Relaxed structures: Pnma GeS(100) on P42/mnm SnO2(101)

5 cells of GeS(100) on 3 of SnO2(101), with [011] along [10-1]; the film is strained by +2.2% and +0.7% in the plane and −0.6% along its normal. The learned potential PET-MAD placed the film on the substrate, for up to three pairs of terminations. DFT then relaxed up to 6 Å on each side of the interface, with the rest of the substrate held and the rest of the film rigid, and the same atoms of each slab alone.

The interface (50 Ge, 84 O, 50 S and 42 Sn atoms), relaxed in r2SCAN+rVV10:
226
Lattice="0 5.7317 0 -14.2559 0 0 0 0 57.6" pbc="T T F"
O -13.379 0.989 7.078
O -8.627 0.989 7.078
O -3.876 0.989 7.078
O -12.761 3.851 7.077
O -8.009 3.851 7.077
O -3.257 3.851 7.077
Sn -12.061 2.227 7.95
Sn -7.309 2.227 7.95
Sn -2.557 2.227 7.95
Sn -14.074 5.092 7.951
Sn -9.322 5.092 7.951
Sn -4.57 5.092 7.951
O -10.97 0.513 8.649
O -6.218 0.513 8.649
O -1.466 0.513 8.649
O -10.415 3.379 8.651
O -5.663 3.379 8.651
O -0.911 3.379 8.651
O -12.801 2.027 9.832
O -8.049 2.027 9.832
O -3.297 2.027 9.832
O -13.335 4.892 9.833
O -8.584 4.892 9.833
O -3.832 4.892 9.833
Sn -11.848 0.357 10.558
Sn -7.097 0.357 10.558
Sn -2.345 0.357 10.558
Sn -9.536 3.222 10.558
Sn -4.784 3.222 10.558
Sn -0.032 3.222 10.558
O -10.431 1.568 11.379
O -5.679 1.568 11.379
O -0.927 1.568 11.379
O -10.956 4.433 11.377
O -6.204 4.433 11.377
O -1.452 4.433 11.377
O -12.803 0.232 12.406
O -8.052 0.232 12.406
O -3.299 0.232 12.406
O -13.332 3.098 12.406
O -8.58 3.098 12.406
O -3.828 3.098 12.406
Sn -9.504 1.436 13.218
Sn -4.752 1.436 13.218
Sn 0 1.436 13.218
Sn -11.88 4.302 13.218
Sn -7.128 4.302 13.218
Sn -2.376 4.302 13.218
O -10.956 2.64 14.03
O -6.204 2.64 14.03
O -1.452 2.64 14.03
O -10.427 5.506 14.03
O -5.676 5.506 14.03
O -0.923 5.506 14.03
O -13.332 1.306 15.063
O -8.58 1.306 15.063
O -3.828 1.306 15.063
O -12.803 4.172 15.063
O -8.052 4.172 15.063
O -3.299 4.172 15.063
Sn -11.88 2.51 15.875
Sn -7.128 2.51 15.875
Sn -2.376 2.51 15.875
Sn -9.504 5.376 15.875
Sn -4.752 5.376 15.875
Sn 0 5.376 15.875
O -10.956 0.848 16.687
O -6.204 0.848 16.687
O -1.452 0.848 16.687
O -10.427 3.714 16.687
O -5.676 3.714 16.687
O -0.923 3.714 16.687
O -12.803 2.38 17.72
O -8.052 2.38 17.72
O -3.299 2.38 17.72
O -13.332 5.246 17.72
O -8.58 5.246 17.72
O -3.828 5.246 17.72
Sn -11.88 0.718 18.532
Sn -7.128 0.718 18.532
Sn -2.376 0.718 18.532
Sn -9.504 3.584 18.532
Sn -4.752 3.584 18.532
Sn 0 3.584 18.532
O -10.427 1.922 19.344
O -5.676 1.922 19.344
O -0.923 1.922 19.344
O -10.956 4.788 19.344
O -6.204 4.788 19.344
O -1.452 4.788 19.344
O -12.791 0.591 20.39
O -8.038 0.6 20.38
O -3.309 0.586 20.374
O -3.839 3.437 20.383
O -13.343 3.478 20.381
O -8.594 3.461 20.385
Sn -14.222 1.814 21.186
Sn -9.523 1.789 21.184
Sn -4.758 1.773 21.206
Sn -11.859 4.648 21.189
Sn -2.4 4.648 21.154
Sn -7.114 4.663 21.166
O -0.94 0.143 21.916
O -10.429 0.126 21.991
O -5.631 0.095 22.018
O -11.043 2.935 21.966
O -6.199 2.991 21.999
O -1.433 3.02 21.997
O -8.618 1.67 23.02
O -3.293 4.531 23.032
O -7.99 4.578 22.995
O -13.358 1.653 23.112
O -3.842 1.68 23.083
O -12.802 4.537 23.051
Sn -0.072 5.656 23.714
Sn -7.177 2.889 23.798
Sn -2.328 2.896 23.835
Sn -9.534 5.666 23.844
Sn -11.823 2.89 23.908
Sn -4.76 5.678 23.894
O -10.304 4.018 24.494
O -6.265 1.174 24.611
O -1.459 1.159 24.565
O -10.949 1.175 24.741
O -0.912 4.136 24.687
O -5.743 4.066 24.765
Ge -7.644 0.562 25.771
Ge -2.702 0.537 25.861
S -8.206 2.774 26.146
S -3.195 2.792 26.221
S -12.449 3.104 26.341
Ge -10.926 1.458 26.624
Ge -5.851 3.375 26.716
Ge -0.803 3.392 26.918
S -0.975 0.079 27.285
S -6.168 5.661 27.335
S -12.641 0.792 29.345
S -9.74 4.4 29.388
S -1.25 3.043 29.475
S -3.96 5.516 29.514
S -6.835 2.32 29.556
Ge -0.753 0.697 29.757
Ge -6.378 5.695 29.801
Ge -11.971 4.444 30.115
Ge -9.098 2.292 30.16
Ge -3.521 3.36 30.244
Ge -3.032 0.962 32.239
Ge -11.585 2.108 32.239
Ge -5.883 3.254 32.239
Ge -0.181 4.401 32.239
Ge -8.734 5.547 32.239
S -5.461 0.88 32.542
S -14.015 2.026 32.542
S -8.312 3.172 32.542
S -2.61 4.319 32.542
S -11.163 5.465 32.542
S -8.312 0.304 34.587
S -2.609 1.45 34.587
S -11.163 2.596 34.587
S -5.46 3.743 34.587
S -14.014 4.889 34.587
Ge -5.881 0.387 34.889
Ge -0.179 1.533 34.889
Ge -8.732 2.68 34.889
Ge -3.03 3.826 34.889
Ge -11.584 4.973 34.889
Ge -3.717 0.169 37.468
Ge -12.271 1.315 37.468
Ge -6.568 2.461 37.468
Ge -0.866 3.608 37.468
Ge -9.42 4.754 37.468
S -1.288 0.253 37.768
S -9.841 1.4 37.768
S -4.139 2.546 37.768
S -12.693 3.692 37.768
S -6.99 4.839 37.768
S -12.692 0.826 39.814
S -6.989 1.972 39.814
S -1.287 3.119 39.814
S -9.841 4.265 39.814
S -4.138 5.411 39.814
Ge -0.866 0.743 40.114
Ge -9.42 1.889 40.114
Ge -3.718 3.035 40.114
Ge -12.271 4.182 40.114
Ge -6.569 5.328 40.114
Ge -3.032 0.962 42.692
Ge -11.585 2.108 42.692
Ge -5.883 3.254 42.692
Ge -0.181 4.401 42.692
Ge -8.734 5.547 42.692
S -5.461 0.88 42.994
S -14.015 2.026 42.994
S -8.312 3.172 42.994
S -2.61 4.319 42.994
S -11.163 5.465 42.994
S -8.312 0.304 45.04
S -2.609 1.45 45.04
S -11.163 2.596 45.04
S -5.46 3.743 45.04
S -14.014 4.889 45.04
Ge -5.881 0.387 45.342
Ge -0.179 1.533 45.342
Ge -8.732 2.68 45.342
Ge -3.03 3.826 45.342
Ge -11.584 4.973 45.342
Ge -3.78 0.079 48.024
Ge -12.333 1.225 48.024
Ge -6.631 2.372 48.024
Ge -0.929 3.518 48.024
Ge -9.482 4.664 48.024
S -1.349 0.166 48.323
S -9.902 1.312 48.323
S -4.2 2.459 48.323
S -12.753 3.605 48.323
S -7.051 4.752 48.323
S -12.762 0.727 50.342
S -7.06 1.874 50.342
S -1.357 3.02 50.342
S -9.911 4.166 50.342
S -4.208 5.313 50.342
Ge -0.94 0.637 50.649
Ge -9.494 1.783 50.649
Ge -3.791 2.929 50.649
Ge -12.345 4.076 50.649
Ge -6.643 5.222 50.649

The strained slab of Pnma GeS(100) alone (50 Ge and 50 S atoms), relaxed in r2SCAN+rVV10:
100
Lattice="0 5.7317 0 -14.2559 0 0 0 0 38.4" pbc="T T F"
Ge -3.35 0.163 7.377
Ge -11.903 1.31 7.376
Ge -6.201 2.455 7.378
Ge -0.498 3.603 7.377
Ge -9.053 4.747 7.377
S -0.923 0.252 7.663
S -9.477 1.396 7.663
S -3.775 2.543 7.663
S -12.328 3.69 7.664
S -6.627 4.834 7.664
S -12.318 0.835 9.697
S -6.616 1.98 9.699
S -0.913 3.128 9.699
S -9.466 4.272 9.698
S -3.765 5.419 9.698
Ge -0.491 0.749 9.993
Ge -9.044 1.893 9.993
Ge -3.342 3.04 9.993
Ge -11.895 4.188 9.993
Ge -6.194 5.332 9.993
Ge -2.606 1.041 12.648
Ge -11.159 2.187 12.648
Ge -5.457 3.333 12.648
Ge -14.01 4.48 12.648
Ge -8.308 5.626 12.648
S -5.035 0.959 12.95
S -13.589 2.105 12.95
S -7.886 3.251 12.95
S -2.184 4.398 12.95
S -10.737 5.544 12.95
S -7.886 0.383 14.995
S -2.183 1.529 14.995
S -10.737 2.675 14.995
S -5.034 3.822 14.995
S -13.588 4.968 14.995
Ge -5.455 0.466 15.298
Ge -14.009 1.613 15.298
Ge -8.306 2.759 15.298
Ge -2.604 3.905 15.298
Ge -11.158 5.052 15.298
Ge -3.291 0.248 17.876
Ge -11.845 1.394 17.876
Ge -6.142 2.54 17.876
Ge -0.44 3.687 17.876
Ge -8.994 4.833 17.876
S -0.862 0.332 18.177
S -9.415 1.479 18.177
S -3.713 2.625 18.177
S -12.267 3.771 18.177
S -6.564 4.918 18.177
S -12.266 0.905 20.222
S -6.564 2.052 20.222
S -0.861 3.198 20.222
S -9.415 4.344 20.222
S -3.712 5.491 20.222
Ge -0.44 0.822 20.523
Ge -8.994 1.968 20.523
Ge -3.292 3.114 20.523
Ge -11.845 4.261 20.523
Ge -6.143 5.407 20.523
Ge -2.606 1.041 23.101
Ge -11.159 2.187 23.101
Ge -5.457 3.333 23.101
Ge -14.01 4.48 23.101
Ge -8.308 5.626 23.101
S -5.035 0.959 23.403
S -13.589 2.105 23.403
S -7.886 3.251 23.403
S -2.184 4.398 23.403
S -10.737 5.544 23.403
S -7.886 0.383 25.448
S -2.183 1.529 25.448
S -10.737 2.675 25.448
S -5.034 3.822 25.448
S -13.588 4.968 25.448
Ge -5.455 0.466 25.751
Ge -14.009 1.613 25.751
Ge -8.306 2.759 25.751
Ge -2.604 3.905 25.751
Ge -11.158 5.052 25.751
Ge -3.354 0.158 28.433
Ge -11.907 1.304 28.433
Ge -6.205 2.451 28.433
Ge -0.503 3.597 28.433
Ge -9.056 4.743 28.433
S -0.923 0.245 28.732
S -9.476 1.392 28.732
S -3.774 2.538 28.732
S -12.327 3.684 28.732
S -6.625 4.831 28.732
S -12.336 0.806 30.751
S -6.634 1.953 30.751
S -0.931 3.099 30.751
S -9.485 4.245 30.751
S -3.782 5.392 30.751
Ge -0.514 0.716 31.057
Ge -9.068 1.862 31.057
Ge -3.365 3.009 31.057
Ge -11.919 4.155 31.057
Ge -6.217 5.301 31.057
